Relaxed structures from a DFT study of an O vacancy in a stack of amorphous Al2O3 between W(110) electrodes with 6.2 more O per nm²

They can include metastable forms and reference structures, such as a clean host or a free molecule. Learned potentials proposed many of the starting structures, and made any amorphous part.

A periodic cell (Al66O112W80), relaxed in r2SCAN:
258
Lattice="10.3903 0 0 -0.9665 10.9352 0 0.2203 -0.4904 27.9733" pbc="T T T"
W 0.184 5.738 0.005
W 5.221 6.967 0.04
W 5.061 9.616 0.012
W 3.173 2.241 0.129
W 0.553 2.868 0.057
W 5.683 4.172 0.088
W 2.682 7.654 0.074
W 8.98 10.079 2.139
W 4.633 0.491 2.205
W 1.985 1.183 2.231
W 9.681 1.894 2.183
W 7.063 2.539 2.217
W 4.369 3.243 2.238
W 1.709 3.948 2.191
W 9.444 4.629 2.169
W 6.799 5.272 2.194
W 1.474 6.673 2.197
W 9.231 7.352 2.174
W 6.567 8.011 2.151
W 1.243 9.4 2.178
W 6.302 10.732 2.155
W 4.133 5.967 2.257
W 3.896 8.703 2.257
W 0.754 0.163 4.432
W 8.499 0.846 4.431
W 0.515 2.903 4.448
W 8.239 3.592 4.446
W 0.264 5.636 4.434
W 8.007 6.314 4.421
W 0.02 8.38 4.425
W 7.762 9.054 4.401
W 5.102 9.728 4.438
W 5.825 1.53 4.458
W 3.173 2.203 4.464
W 5.601 4.26 4.476
W 2.934 4.947 4.467
W 5.354 6.986 4.457
W 2.674 7.688 4.468
W 2.433 10.418 4.474
W 9.228 7.354 6.63
W 6.55 8.027 6.625
W 6.316 10.788 6.631
W 4.633 0.51 6.735
W 9.692 1.895 6.688
W 7.066 2.572 6.694
W 4.376 3.236 6.711
W 1.701 3.925 6.683
W 9.462 4.628 6.694
W 6.812 5.29 6.742
W 4.138 5.975 6.726
W 1.483 6.649 6.672
W 3.867 8.721 6.697
W 1.254 9.414 6.727
W 8.978 10.114 6.67
W 1.97 1.179 6.751
W 7.832 9.122 8.748
W 3.154 2.204 8.843
W 5.38 7.181 8.839
W -0.037 8.328 8.77
W 5.279 9.748 8.781
W 8.465 0.989 8.898
W 5.754 1.562 8.92
W 5.623 4.152 8.936
W 2.87 4.9 8.883
W 0.168 5.728 8.909
W 7.998 6.466 8.889
W 0.754 0.221 9.05
W 0.492 2.864 8.995
W 8.254 3.691 8.982
W 2.604 7.657 8.953
W 2.409 10.3 9.123
O 6.798 0.448 10.247
O 1.786 5.985 10.233
O 9.306 9.495 10.207
O 2.118 3.424 10.257
O 10.075 4.206 10.347
O 4.374 4.935 10.288
O 6.716 6.58 10.402
O 4.221 1.19 10.453
O 10.02 1.377 10.455
O 2.027 -0.178 10.589
O 7.063 3.836 10.567
O 2.713 8.884 10.846
Al 4.415 8.33 10.983
Al 1.109 4.38 11.613
Al 6.927 -0.048 11.914
Al 1.267 9.575 11.929
Al 8.801 9.634 11.918
Al 4.32 5.267 11.968
O 8.628 -0.015 12.207
Al 4.082 1.099 12.249
O 4.942 6.925 12.175
Al 6.884 6.887 12.192
O 8.289 8.01 12.165
O 5.342 9.274 12.195
Al 9.781 1.564 12.316
Al 7.308 3.985 12.357
O 0.8 2.77 12.507
O 0.768 7.938 12.475
O 8.04 5.58 12.584
O 5.513 4.202 12.664
O 2.746 5.233 12.691
O 0.36 5.556 12.722
O 8.295 2.558 12.807
Al 9.508 6.782 12.77
O 5.761 0.833 12.925
O -0.255 10.29 12.856
O 2.439 10.512 12.955
O 3.529 2.541 13.166
Al 1.808 6.684 13.207
Al 5.02 8.219 13.656
O 3.246 8.021 13.824
Al 1.861 2.55 13.879
O 6.484 7.277 14.046
O 9.913 1.148 14.178
Al 4.968 3.423 14.181
O 9.313 7.339 14.502
Al 2.515 9.506 14.464
Al 8.45 2.034 14.558
Al 0.741 -0.143 14.713
Al 5.757 0.337 14.675
O 5.365 9.561 14.828
O 2.054 1.099 14.87
O 1.551 6.523 15.049
O 0.904 9.238 15.039
O 4.882 1.903 15.223
O 1.401 3.67 15.214
Al 7.734 7.299 15.286
O 7.182 1.141 15.438
O 4.051 4.474 15.366
O 8.858 3.461 15.505
Al 7.351 4.436 15.52
Al 2.375 5.076 15.595
Al 0.283 7.679 15.585
O 3.302 10.573 15.633
Al 3.342 1.108 16.089
O 7.907 5.921 16.347
Al -0.018 3.559 16.386
O 7.361 8.646 16.398
O -0.784 10.517 16.409
Al 5.667 9.109 16.541
Al 6.133 2.043 16.696
O 6.273 3.778 16.758
O 9.785 7.77 17.143
O 4.474 7.999 17.13
Al 4.607 4.255 17.151
O 0.166 5.098 17.236
O 2.804 5.228 17.332
Al 8.761 9.263 17.326
O 0.035 2.259 17.437
O 4.354 2.3 17.49
O 2.382 0.729 17.561
Al 0.48 0.692 17.915
Al 9.059 6.089 17.921
O 5.371 10.194 17.926
O 7.105 1.697 18.084
Al 3.752 6.735 18.132
O 5.167 5.602 18.211
O 2.408 8.265 18.386
O 8.249 10.525 18.437
Al 1.431 5.252 18.625
Al 3.879 9.336 18.6
O 8.204 4.567 18.715
Al 3.512 1.319 18.76
Al 7.641 0.221 18.921
O 7.812 6.95 19.087
Al 7.69 2.953 19.211
Al 6.622 5.388 19.266
O 0.204 6.423 19.297
Al 0.989 8.058 19.44
O 4.17 -0.119 19.601
O 2.89 6.059 19.588
O -0.058 9.381 19.623
O 0.945 1.091 19.734
O 6.07 3.597 19.744
O 0.896 4.071 19.825
O 4.554 8.261 19.914
O 3.307 2.573 19.957
O 8.464 1.643 20.071
Al 1.558 2.583 20.409
O 6.174 10.528 20.594
Al 0.871 -0.321 20.826
Al 3.337 7.219 20.818
Al -0.199 5.225 20.862
Al 7.853 7.151 20.871
Al 4.823 3.179 20.957
O 6.471 5.998 20.995
O 1.772 8.004 21.089
Al 5.5 9.022 21.28
Al 4.008 0.06 21.435
Al 8.318 0.652 21.485
O 9.023 4.091 21.456
O 9.446 6.814 21.532
O 3.928 4.536 21.792
O 9.799 -0.286 21.863
O 2.258 0.177 21.913
O 4.828 1.599 21.867
O 7.16 8.473 21.868
O 1.136 5.569 22.032
O 3.999 9.652 22.131
O 1.65 2.763 22.172
O 6.163 3.744 22.343
O 4.374 7.151 22.258
Al 5.389 5.534 22.385
Al 0.704 7.322 22.379
Al 2.313 4.387 22.512
Al 7.914 3.488 22.565
O 7.593 1.713 22.687
Al 8.473 9.152 23.11
O -0.116 8.676 23.201
Al 5.881 2.031 23.28
Al 1.518 1.332 23.391
Al 3.624 8.425 23.506
O 2.155 7.257 23.729
O 5.91 5.848 24.068
O 0.01 2.152 24.209
O 7.577 10.426 24.159
O 5.7 0.501 24.254
O 3.078 1.645 24.272
O 8.029 3.812 24.32
O 2.56 4.538 24.25
O 8.131 7.793 24.349
O 5.283 8.649 24.368
O 2.541 9.67 24.394
O 0.94 -0.069 24.453
O 5.271 3.138 24.636
O -0.108 5.346 24.666
Al 0.785 9.258 24.746
Al 5.94 10.28 24.83
Al 4.063 0.312 24.91
Al 9.711 3.629 24.931
Al 1.579 6.031 24.924
Al 6.496 7.325 24.908
Al 3.53 3.241 24.988
Al 9.756 0.576 25.094
Al 6.49 4.48 25.21
Al 9.205 6.711 25.369
O 0.398 7.606 25.574
O 7.657 5.841 25.869
O 8.672 1.582 26.183
O 5.137 4.889 26.548
O 6.877 -0.341 26.604
O 2.764 3.025 26.559
O 2.178 5.759 26.601
O 6.339 7.93 26.638
O 1.046 9.688 26.631
O 8.782 10.202 26.553
O 4.264 0.507 26.653
O 10.19 3.611 26.677
W 0.241 7.869 27.744
W 8.363 2.941 27.841
W 8.641 0.364 27.873
W 3.222 4.484 27.937
W 8.217 5.784 27.901
W 8.114 8.44 27.925
W 0.886 -0.219 27.97
W 5.951 1.023 27.955
W 2.657 9.783 27.961

A periodic cell (Al66O112W80), relaxed in r2SCAN:
258
Lattice="10.3903 0 0 -0.9665 10.9352 0 0.2203 -0.4904 27.9733" pbc="T T T"
W 0.169 5.737 0.009
W 5.211 6.977 0.044
W 5.047 9.627 0.015
W 3.157 2.244 0.135
W 0.529 2.868 0.072
W 5.669 4.19 0.083
W 2.666 7.662 0.078
W 8.961 10.088 2.139
W 4.614 0.499 2.207
W 1.969 1.189 2.237
W 9.66 1.902 2.186
W 7.044 2.551 2.217
W 4.352 3.251 2.248
W 1.692 3.951 2.204
W 9.425 4.634 2.179
W 6.78 5.279 2.201
W 1.456 6.672 2.205
W 9.213 7.358 2.176
W 6.548 8.018 2.151
W 1.223 9.406 2.177
W 6.284 10.741 2.154
W 4.114 5.969 2.263
W 3.876 8.707 2.256
W 0.727 0.17 4.425
W 8.472 0.854 4.436
W 0.247 5.635 4.447
W 7.987 6.315 4.427
W 0.004 8.378 4.428
W 7.742 9.058 4.398
W 5.087 9.736 4.43
W 5.799 1.541 4.465
W 3.145 2.217 4.475
W 0.493 2.908 4.463
W 8.216 3.598 4.456
W 5.576 4.266 4.487
W 2.914 4.951 4.487
W 5.329 6.992 4.462
W 2.656 7.692 4.466
W 2.415 10.425 4.472
W 9.218 7.353 6.632
W 6.542 8.028 6.624
W 6.281 10.78 6.632
W 4.603 0.518 6.733
W 1.936 1.177 6.75
W 9.648 1.882 6.672
W 7.011 2.584 6.704
W 4.34 3.263 6.748
W 1.675 3.936 6.743
W 9.439 4.626 6.724
W 6.788 5.296 6.744
W 4.122 5.958 6.74
W 1.468 6.638 6.694
W 3.848 8.717 6.693
W 1.222 9.428 6.698
W 8.951 10.111 6.663
W 7.818 9.103 8.746
W 3.107 2.199 8.831
W 5.375 7.16 8.824
W 2.681 7.715 8.846
W -0.005 8.315 8.758
W 5.245 9.747 8.796
W 8.416 0.955 8.909
W 5.718 1.573 8.906
W 0.408 2.833 8.919
W 7.99 6.43 8.873
W 8.188 3.61 8.961
W 0.216 5.782 8.96
W 0.687 0.204 9.05
W 5.543 4.199 9.065
W 2.898 4.957 9.063
W 2.381 10.335 9.098
O 1.97 3.272 10.222
O 9.304 9.446 10.223
O 6.747 0.451 10.259
O 9.843 4.078 10.298
O 4.191 1.185 10.433
O 6.674 6.409 10.388
O 9.883 1.251 10.52
O 1.998 -0.157 10.594
O 6.969 3.722 10.616
O 4.249 4.602 10.629
O 1.605 5.665 10.569
O 2.657 8.816 10.842
Al 4.364 8.257 10.962
Al 0.819 4.268 11.482
Al 1.183 9.5 11.842
Al 6.821 -0.1 11.901
Al 8.696 9.598 11.886
Al 6.874 6.816 12.148
Al 3.971 1.001 12.177
Al 4.368 5.17 12.24
O 4.976 6.842 12.204
O 8.252 7.948 12.174
O 5.257 9.223 12.202
O 8.506 -0.073 12.302
Al 9.645 1.48 12.325
Al 7.317 3.935 12.298
O 0.634 2.722 12.487
O 0.717 7.878 12.499
O 8.015 5.513 12.632
O 0.364 5.451 12.787
Al 9.505 6.726 12.781
O -0.352 10.233 12.836
O 5.651 0.798 12.932
O 2.335 10.447 12.904
O 8.197 2.557 12.971
O 3.394 2.466 13.108
O 5.637 4.094 13.052
Al 1.776 6.625 13.185
O 2.968 5.283 13.313
Al 5.022 8.172 13.66
Al 1.709 2.507 13.827
O 3.252 7.98 13.803
O 6.45 7.206 14.102
O 9.881 1.119 14.204
Al 4.646 3.185 14.188
Al 2.448 9.418 14.357
O 9.285 7.298 14.516
Al 0.696 -0.2 14.648
Al 5.724 0.271 14.663
Al 8.477 2.018 14.667
O 1.985 1.056 14.795
O 5.421 9.549 14.818
O 1.503 6.556 15.044
O 0.85 9.239 15.005
O 1.431 3.692 15.138
O 4.77 1.775 15.283
Al 2.501 5.124 15.293
Al 7.713 7.275 15.289
O 7.122 1.168 15.432
O 4.065 4.303 15.406
O 3.262 10.425 15.544
O 8.898 3.448 15.631
Al 0.268 7.68 15.556
Al 3.255 0.898 15.965
O 6.282 3.717 16.341
Al 0.141 3.594 16.362
O 7.416 8.68 16.384
O -0.724 10.593 16.407
O 8.01 6.066 16.512
Al 5.724 9.15 16.529
Al 7.824 4.376 16.656
Al 6.164 1.998 16.769
Al 4.668 4.2 17.09
O 0.137 5.129 17.246
O 2.808 5.33 17.186
O -0.526 7.881 17.163
O 4.584 8.02 17.166
Al 8.801 9.347 17.281
O 0.204 2.32 17.438
O 2.507 0.787 17.542
O 4.588 2.417 17.647
Al 0.549 0.732 17.927
O 5.389 10.303 17.872
Al 9.231 6.324 17.966
Al 3.787 6.711 18.03
O 7.262 1.82 18.112
O 5.247 5.547 18.119
O 8.095 4.44 18.421
O 2.474 8.298 18.374
O 8.287 10.56 18.42
Al 1.496 5.274 18.56
Al 3.948 9.352 18.609
Al 3.643 1.376 18.745
Al 7.701 0.279 18.948
O 7.905 6.822 19.167
Al 6.613 5.383 19.296
O 0.263 6.466 19.269
Al 7.818 2.985 19.448
Al 1.069 8.105 19.439
O 2.97 6.046 19.515
O 4.233 -0.088 19.595
O -0.002 9.403 19.624
O 0.989 1.101 19.717
O 6.145 3.625 19.804
O 0.914 4.091 19.774
O 4.617 8.277 19.911
O 3.345 2.607 19.952
O 8.552 1.564 20.12
Al 1.604 2.602 20.379
O 6.199 10.514 20.598
Al 0.91 -0.305 20.834
Al -0.19 5.209 20.821
Al 3.4 7.203 20.774
Al 7.863 7.118 20.943
Al 4.842 3.211 20.986
O 6.44 6.018 20.998
O 8.8 4.077 21.078
O 1.815 7.939 21.075
Al 5.518 9.009 21.316
Al 4.043 0.08 21.437
Al 8.34 0.594 21.55
O 9.457 6.737 21.55
O 3.916 4.571 21.784
O 9.844 -0.306 21.867
O 2.294 0.191 21.9
O 4.854 1.622 21.865
O 7.197 8.471 21.88
O 1.102 5.504 22.024
O 1.645 2.766 22.143
O 4.011 9.662 22.125
O 4.412 7.182 22.234
O 6.147 3.777 22.344
Al 5.373 5.555 22.416
Al 0.746 7.284 22.398
Al 7.901 3.531 22.494
Al 2.318 4.376 22.538
O 7.602 1.758 22.648
Al 8.518 9.159 23.141
O -0.079 8.658 23.178
Al 5.897 2.04 23.299
Al 1.527 1.342 23.4
Al 3.635 8.429 23.507
O 2.191 7.213 23.691
O 5.914 5.861 24.072
O 7.568 10.459 24.111
O 5.707 0.499 24.239
O 0.021 2.168 24.187
O 8.076 3.878 24.222
O 3.094 1.655 24.263
O 2.576 4.533 24.259
O 5.303 8.652 24.348
O 0.926 -0.074 24.418
O 8.163 7.818 24.367
O 2.545 9.664 24.382
O 5.297 3.145 24.634
O -0.095 5.352 24.665
Al 0.79 9.266 24.764
Al 5.948 10.28 24.837
Al 4.068 0.31 24.913
Al 9.714 3.635 24.944
Al 1.582 6.046 24.949
Al 6.527 7.323 24.931
Al 3.557 3.25 25.014
Al 9.757 0.591 25.102
Al 6.512 4.49 25.239
Al 9.23 6.726 25.424
O 0.449 7.601 25.555
O 7.648 5.87 25.848
O 8.658 1.611 26.145
O 5.115 4.902 26.536
O 8.762 10.223 26.524
O 6.871 -0.328 26.599
O 4.257 0.521 26.647
O 2.771 3.031 26.56
O 2.179 5.755 26.609
O 6.328 7.952 26.636
O 1.034 9.721 26.612
O 10.208 3.611 26.673
W 8.347 2.965 27.836
W 0.24 7.875 27.776
W 8.627 0.388 27.86
W 3.208 4.485 27.95
W 8.199 5.797 27.914
W 8.106 8.455 27.919
W 0.864 -0.209 27.964
W 5.938 1.033 27.962
W 2.64 9.787 27.957

A periodic cell (Al66O112W80), relaxed in r2SCAN:
258
Lattice="10.3903 0 0 -0.9665 10.9352 0 0.2203 -0.4904 27.9733" pbc="T T T"
W 0.161 5.745 0.008
W 5.198 6.983 0.043
W 5.036 9.633 0.013
W 3.148 2.252 0.137
W 0.523 2.877 0.07
W 5.661 4.193 0.081
W 2.655 7.67 0.078
W 6.536 8.027 2.146
W 8.949 10.097 2.139
W 4.601 0.508 2.208
W 1.957 1.198 2.237
W 9.648 1.911 2.187
W 7.031 2.557 2.218
W 4.34 3.26 2.248
W 1.681 3.959 2.205
W 9.412 4.64 2.176
W 6.768 5.286 2.197
W 1.444 6.68 2.201
W 9.201 7.365 2.174
W 1.21 9.416 2.177
W 6.271 10.751 2.154
W 4.104 5.976 2.262
W 3.863 8.717 2.255
W 0.711 0.181 4.429
W 8.455 0.864 4.438
W 0.231 5.642 4.44
W 7.968 6.324 4.418
W -0.008 8.386 4.42
W 7.724 9.07 4.391
W 5.073 9.746 4.429
W 5.782 1.551 4.469
W 3.13 2.224 4.479
W 0.481 2.914 4.465
W 8.201 3.603 4.455
W 5.559 4.273 4.49
W 2.898 4.958 4.488
W 5.314 7.002 4.456
W 2.644 7.701 4.462
W 2.398 10.439 4.474
W 9.191 7.361 6.604
W 6.525 8.04 6.619
W 6.262 10.787 6.634
W 4.586 0.532 6.737
W 9.631 1.895 6.691
W 6.995 2.589 6.722
W 1.659 3.937 6.738
W 9.426 4.63 6.7
W 6.771 5.304 6.728
W 4.106 5.973 6.745
W 1.456 6.64 6.684
W 3.835 8.726 6.688
W 1.21 9.432 6.688
W 8.932 10.116 6.66
W 1.911 1.202 6.767
W 4.323 3.279 6.763
W -0.012 8.316 8.732
W 7.796 9.099 8.741
W 3.079 2.218 8.846
W 5.377 7.158 8.818
W 5.226 9.754 8.795
W 8.394 0.907 8.9
W 5.687 1.574 8.925
W 8.175 3.658 8.946
W 0.197 5.798 8.866
W 7.993 6.392 8.852
W 2.673 7.737 8.851
W 0.682 0.187 9.028
W 0.31 2.793 9.018
W 5.502 4.244 9.072
W 2.831 4.937 9.074
W 2.385 10.334 9.092
O 9.3 9.416 10.199
O 6.734 0.45 10.259
O 1.91 3.267 10.252
O 6.66 6.347 10.37
O 4.17 1.193 10.451
O 9.95 1.224 10.485
O 1.421 5.603 10.52
O 6.915 3.649 10.559
O 4.195 4.64 10.629
O 1.022 10.732 10.557
O 9.555 3.802 10.771
O 2.679 8.809 10.834
Al 4.385 8.232 10.978
Al 0.771 4.223 11.545
Al 1.214 9.503 11.843
Al 6.858 -0.105 11.903
Al 8.045 3.89 11.88
Al 8.719 9.539 11.878
Al 4.033 1.025 12.209
Al 6.893 6.703 12.166
O 4.988 6.844 12.189
O 8.254 7.902 12.157
O 5.268 9.228 12.193
O 8.551 -0.115 12.253
Al 4.409 5.138 12.277
Al 9.772 1.37 12.35
O 0.73 2.64 12.542
O 0.74 7.873 12.488
O 8.142 5.491 12.577
O 0.41 5.444 12.843
Al 9.55 6.728 12.783
O -0.335 10.252 12.803
O 5.7 0.783 12.941
O 8.338 2.489 12.908
O 2.357 10.461 12.894
O 3.468 2.464 13.148
O 5.631 4.18 13.09
Al 1.81 6.642 13.229
O 2.984 5.302 13.34
Al 5.056 8.157 13.641
O 3.272 7.991 13.792
Al 1.814 2.511 13.869
O 6.484 7.173 14.081
O 9.883 1.037 14.242
Al 4.747 3.23 14.203
Al 2.48 9.434 14.354
O 9.31 7.315 14.515
Al 8.508 2.013 14.625
Al 0.73 -0.207 14.677
Al 5.769 0.264 14.666
O 2.021 1.047 14.825
O 5.447 9.527 14.817
O 0.874 9.236 14.984
O 1.532 6.573 15.077
O 1.455 3.692 15.158
O 4.825 1.773 15.292
Al 2.525 5.124 15.301
Al 7.735 7.268 15.282
O 7.166 1.163 15.42
O 4.062 4.272 15.451
O 3.296 10.426 15.547
O 8.924 3.436 15.613
Al 0.288 7.687 15.57
Al 3.308 0.912 15.982
O 6.302 3.712 16.346
Al 0.157 3.581 16.364
O 7.432 8.667 16.388
O -0.674 10.564 16.44
O 8.032 6.06 16.505
Al 5.738 9.135 16.534
Al 7.848 4.368 16.635
Al 6.189 1.988 16.75
Al 4.694 4.182 17.107
O 2.803 5.344 17.201
O -0.509 7.872 17.176
O 4.594 8.013 17.181
O 0.138 5.113 17.256
Al 8.814 9.334 17.297
O 0.223 2.308 17.445
O 2.537 0.782 17.551
O 4.617 2.4 17.656
Al 0.584 0.723 17.928
O 5.401 10.294 17.874
Al 9.24 6.309 17.966
Al 3.792 6.699 18.035
O 7.274 1.808 18.106
O 5.254 5.537 18.13
O 8.101 4.433 18.412
O 2.48 8.3 18.385
O 8.289 10.545 18.429
Al 1.502 5.271 18.562
Al 3.96 9.345 18.611
Al 3.668 1.37 18.755
Al 7.709 0.272 18.944
O 7.914 6.812 19.17
Al 6.625 5.377 19.298
O 0.27 6.46 19.277
Al 7.821 2.975 19.429
Al 1.073 8.101 19.442
O 2.978 6.047 19.528
O 4.249 -0.094 19.607
O -0.003 9.394 19.635
O 1.004 1.093 19.721
O 6.157 3.618 19.809
O 0.926 4.089 19.782
O 4.628 8.281 19.922
O 3.356 2.603 19.956
O 8.564 1.57 20.119
Al 1.613 2.598 20.378
O 6.205 10.523 20.602
Al 0.915 -0.309 20.839
Al -0.181 5.213 20.822
Al 3.405 7.21 20.778
Al 7.866 7.116 20.945
Al 4.849 3.208 20.988
O 6.443 6.017 21.001
O 8.811 4.088 21.088
O 1.819 7.944 21.081
Al 5.526 9.022 21.316
Al 4.048 0.078 21.442
Al 8.347 0.604 21.547
O 9.462 6.744 21.555
O 3.92 4.563 21.79
O 9.848 -0.301 21.873
O 2.299 0.187 21.909
O 4.858 1.621 21.872
O 7.199 8.473 21.881
O 1.105 5.508 22.032
O 1.646 2.763 22.144
O 4.019 9.663 22.135
O 4.403 7.175 22.246
O 6.15 3.778 22.35
Al 5.371 5.556 22.416
Al 0.745 7.289 22.397
Al 7.904 3.535 22.491
Al 2.319 4.374 22.534
O 7.608 1.761 22.651
Al 8.517 9.163 23.14
O -0.081 8.661 23.182
Al 5.902 2.045 23.301
Al 1.527 1.341 23.399
Al 3.634 8.429 23.509
O 2.184 7.222 23.701
O 5.911 5.863 24.075
O 7.567 10.46 24.117
O 5.708 0.505 24.245
O 0.02 2.171 24.191
O 8.072 3.881 24.224
O 3.091 1.657 24.266
O 2.573 4.536 24.259
O 0.924 -0.07 24.424
O 8.158 7.82 24.367
O 5.301 8.655 24.353
O 2.545 9.667 24.389
O 5.294 3.148 24.638
O -0.099 5.356 24.666
Al 0.788 9.268 24.762
Al 5.946 10.283 24.838
Al 4.068 0.314 24.913
Al 9.711 3.639 24.94
Al 1.58 6.045 24.944
Al 6.521 7.328 24.93
Al 3.552 3.252 25.013
Al 9.753 0.595 25.101
Al 6.507 4.494 25.235
Al 9.224 6.727 25.416
O 0.436 7.608 25.561
O 7.644 5.872 25.851
O 8.651 1.613 26.148
O 5.105 4.907 26.539
O 8.755 10.227 26.53
O 6.863 -0.323 26.601
O 4.249 0.528 26.649
O 2.762 3.036 26.56
O 2.169 5.761 26.609
O 6.323 7.956 26.637
O 1.024 9.724 26.617
O 10.192 3.618 26.674
W 8.339 2.97 27.834
W 0.229 7.883 27.771
W 8.618 0.393 27.862
W 3.197 4.492 27.948
W 8.188 5.805 27.912
W 8.094 8.46 27.92
W 0.854 -0.201 27.966
W 5.93 1.04 27.963
W 2.631 9.797 27.958
